Relaxed surfaces of HfAgGa (P-6m2)

Miller indices refer to the conventional cell with roughly a = 4.5 Å, c = 3.2 Å. A slab's termination, or an adsorbate's site, needn't be the most stable one. Unless it was free, the lattice is the bulk crystal's, which may come from another functional.

A (10-11) slab (7 Ag, 7 Ga and 7 Hf atoms), relaxed in r2SCAN with the first 9 atoms held:
21
Lattice="4.4736 0 0 2.2368 4.9516 0 0 0 30.2802" pbc="T T F"
Ag 2.237 3.79 12.325
Hf 2.237 0.809 12.727
Ga 4.474 2.78 13.13
Ag 4.474 0.759 14.738
Hf 2.237 2.729 15.14
Ga 4.474 4.7 15.542
Ag 4.474 2.679 17.151
Hf 2.237 4.65 17.553
Ga 2.237 1.669 17.955
Ag 2.237 0.066 7.57
Hf 4.474 1.858 8.042
Ga 2.237 3.796 8.181
Ag 2.237 1.899 9.966
Hf 4.474 3.857 10.269
Ga 4.474 0.872 10.745
Ag 4.474 4.588 19.56
Hf 4.474 1.607 19.984
Ga 2.237 3.514 20.343
Ag 2.237 1.497 22.096
Hf 4.474 3.482 22.286
Ga 4.474 0.258 22.624

A (11-22) slab (10 Ag, 10 Ga and 10 Hf atoms), relaxed in r2SCAN:
30
Lattice="5.4334 0 0 0 7.7485 0 0 0 26.4249" pbc="T T F"
Ag 1.11 1.265 7.628
Ga 1.233 6.39 7.648
Hf 3.749 7.686 7.703
Ga 4.54 2.571 8.724
Ag 4.591 5.127 8.675
Hf 1.801 3.887 8.8
Ag 2.713 1.315 10.075
Ga 2.744 6.453 10.069
Hf 5.414 7.746 10.056
Ga 0.872 2.611 11.316
Hf 3.609 3.903 11.275
Ag 0.902 5.19 11.349
Hf 1.751 0.037 12.572
Ag 4.466 1.321 12.592
Ga 4.493 6.486 12.619
Ga 2.599 2.611 13.806
Ag 2.625 5.195 13.833
Hf 5.341 3.911 13.853
Hf 3.483 0.029 15.15
Ag 0.756 1.316 15.076
Ga 0.786 6.485 15.109
Ag 4.378 5.19 16.35
Ga 4.347 2.579 16.356
Hf 1.678 3.872 16.369
Hf 5.29 0.012 17.625
Ag 2.501 1.253 17.75
Ga 2.552 6.445 17.701
Hf 3.342 3.812 18.722
Ga 0.425 2.516 18.777
Ag 0.548 5.14 18.797

A (11-22) slab (20 Ag, 20 Ga and 20 Hf atoms), relaxed in r2SCAN:
60
Lattice="5.4334 0 0 0 15.497 0 0 0 27.6943" pbc="T T F"
Ag 1.136 1.254 7.629
Ga 1.262 14.119 7.677
Hf 3.78 15.416 7.718
Ga 4.52 2.572 8.666
Ag 4.637 12.842 8.711
Hf 1.804 3.824 8.917
Ag 4.672 5.191 8.874
Hf 1.884 11.641 8.865
Ga 4.807 10.283 8.954
Ag 2.711 9.032 9.896
Ga 2.647 6.467 9.951
Ag 2.737 1.289 10.095
Hf 5.363 7.761 10.062
Ga 2.767 14.184 10.098
Hf 5.432 15.492 10.064
Ga 0.885 2.602 11.338
Hf 3.604 3.906 11.278
Ga 0.902 10.332 11.333
Hf 3.573 11.618 11.308
Ag 0.88 12.924 11.34
Ag 0.891 5.197 11.361
Hf 1.789 7.786 12.527
Hf 1.734 0.026 12.577
Ag 4.464 1.318 12.595
Ga 4.483 6.499 12.591
Ag 4.5 9.068 12.617
Ga 4.479 14.221 12.617
Ga 2.625 2.624 13.847
Hf 5.342 3.914 13.847
Ag 2.625 5.209 13.847
Ga 2.625 10.341 13.847
Hf 5.342 11.663 13.847
Ag 2.625 12.929 13.847
Hf 3.516 0.026 15.117
Ag 0.786 1.318 15.1
Ga 0.767 6.499 15.103
Ag 0.75 9.068 15.078
Ga 0.771 14.221 15.077
Hf 3.461 7.786 15.168
Ag 4.358 5.197 16.334
Ga 4.365 2.602 16.356
Hf 1.646 3.906 16.417
Ga 4.348 10.332 16.361
Hf 1.677 11.618 16.386
Ag 4.37 12.924 16.355
Ag 2.513 1.289 17.6
Hf 5.32 7.761 17.632
Ga 2.482 14.184 17.597
Hf 5.252 15.492 17.631
Ga 2.603 6.467 17.743
Ag 2.539 9.032 17.798
Ga 0.443 10.283 18.741
Hf 3.446 3.824 18.777
Ag 0.578 5.191 18.82
Hf 3.366 11.641 18.829
Ga 0.73 2.572 19.028
Ag 0.613 12.842 18.984
Ga 3.987 14.119 20.018
Hf 1.47 15.416 19.977
Ag 4.114 1.254 20.065

A (21-31) slab (10 Ag, 10 Ga and 10 Hf atoms), relaxed in r2SCAN with the first 12 atoms held:
30
Lattice="5.4334 0 0 1.6583 7.4362 0 0 0 27.3457" pbc="T T F"
Ag 2.533 5.828 11.468
Hf 5.342 1.232 11.689
Ga 4.375 4.072 11.909
Ag 2.625 0.559 12.791
Hf 1.658 3.399 13.011
Ga 6.125 6.239 13.232
Ag 4.375 2.726 14.114
Hf 3.408 5.566 14.334
Ga 0.783 0.97 14.555
Ag 6.125 4.893 15.437
Hf 3.5 0.297 15.657
Ga 2.533 3.137 15.877
Ag 4.636 6.795 7.575
Ga 6.463 4.925 7.93
Hf 1.777 2.123 8.047
Ag 4.517 1.607 8.66
Hf 3.552 4.345 9.044
Ga 2.485 7.106 9.173
Ag 6.222 3.664 10.217
Hf 5.254 6.529 10.296
Ga 2.73 1.975 10.67
Ag 2.407 7.031 16.744
Hf 5.266 2.44 16.937
Ga 4.223 5.205 17.153
Ag 2.644 1.71 18.121
Hf 1.496 4.519 18.346
Ga 6.085 7.252 18.708
Ag 4.202 3.82 19.45
Hf 3.39 6.717 19.402
Ga 0.547 1.855 19.676

A (10-12) slab (10 Ag, 10 Ga and 10 Hf atoms), relaxed in r2SCAN with the first 12 atoms held:
30
Lattice="4.4736 0 0 0 8.3395 0 0 0 28.8476" pbc="T T F"
Ag 0 5.25 11.798
Ga 2.237 4.05 12.275
Hf 2.237 7.02 12.753
Ag 2.237 1.65 13.23
Ga 0 0.451 13.708
Hf 0 3.42 14.185
Ag 0 6.39 14.663
Ga 2.237 5.19 15.14
Hf 2.237 8.16 15.618
Ag 2.237 2.791 16.095
Ga 0 1.591 16.573
Hf 0 4.561 17.05
Ag 2.237 7.901 7.631
Ga 0 6.652 8.19
Hf 0 1.091 8.633
Ag 0 4.133 8.887
Ga 2.237 2.843 9.233
Hf 2.237 5.832 9.781
Ag 2.237 0.538 10.494
Ga 0 7.624 10.868
Hf 0 2.307 11.303
Ag 0 7.541 17.537
Ga 2.237 6.299 17.962
Hf 2.237 0.974 18.458
Ag 2.237 3.901 18.954
Ga 0 2.878 19.782
Hf 0 5.753 19.896
Ag 0 0.27 20.451
Ga 2.237 7.276 20.658
Hf 2.237 1.89 21.106

A (22-41) slab (20 Ag, 20 Ga and 20 Hf atoms), relaxed in r2SCAN:
60
Lattice="7.7485 0 0 0 13.1204 0 0 0 25.5138" pbc="T T F"
Ga 6.32 11.848 7.597
Ag 1.164 12.192 7.555
Hf 3.811 10.918 8.268
Hf 7.61 4.347 8.4
Ag 1.272 9.35 8.377
Ga 2.433 2.842 8.512
Ag 5.11 2.801 8.474
Ga 6.286 9.337 8.536
Hf 0.042 1.449 9.104
Hf 3.849 8.054 9.198
Ag 1.366 6.508 9.377
Ga 6.357 6.663 9.434
Ga 2.626 0.158 9.511
Ag 5.205 0.019 9.591
Hf 3.936 5.14 10.065
Hf 0.099 11.675 10.091
Ga 6.457 3.59 10.745
Ag 1.335 3.694 10.739
Ga 2.619 10.153 10.737
Ag 5.215 10.295 10.735
Hf 3.895 2.291 11.136
Hf 0.062 8.779 11.054
Ag 1.329 0.777 11.721
Ga 6.499 0.843 11.707
Ga 2.629 7.363 11.697
Ag 5.221 7.345 11.752
Hf 0.063 5.941 12.094
Hf 3.915 12.515 12.191
Ga 2.664 4.551 12.747
Ag 1.33 11.038 12.749
Ag 5.204 4.522 12.765
Ga 6.538 11.009 12.766
Hf 0.04 3.046 13.322
Hf 3.937 9.619 13.42
Ga 2.625 1.597 13.806
Ag 5.203 1.663 13.793
Ag 1.347 8.215 13.762
Ga 6.504 8.198 13.817
Hf 0.021 0.149 14.378
Hf 3.936 6.781 14.459
Ag 1.341 5.265 14.779
Ga 6.493 5.408 14.777
Ag 5.209 11.867 14.775
Ga 2.582 11.97 14.769
Hf 3.973 3.886 15.422
Hf 0.062 10.421 15.449
Ag 1.331 2.421 15.923
Ga 6.5 2.282 16.003
Ga 2.482 8.898 16.08
Ag 5.24 9.052 16.136
Hf 7.723 7.506 16.316
Hf 3.916 0.991 16.41
Ga 2.412 6.224 16.977
Ga 6.308 12.718 17.002
Ag 1.235 12.76 17.04
Ag 5.146 6.211 17.137
Hf 3.736 11.214 17.114
Hf 7.685 4.642 17.246
Ga 2.446 3.712 17.917
Ag 5.039 3.369 17.959
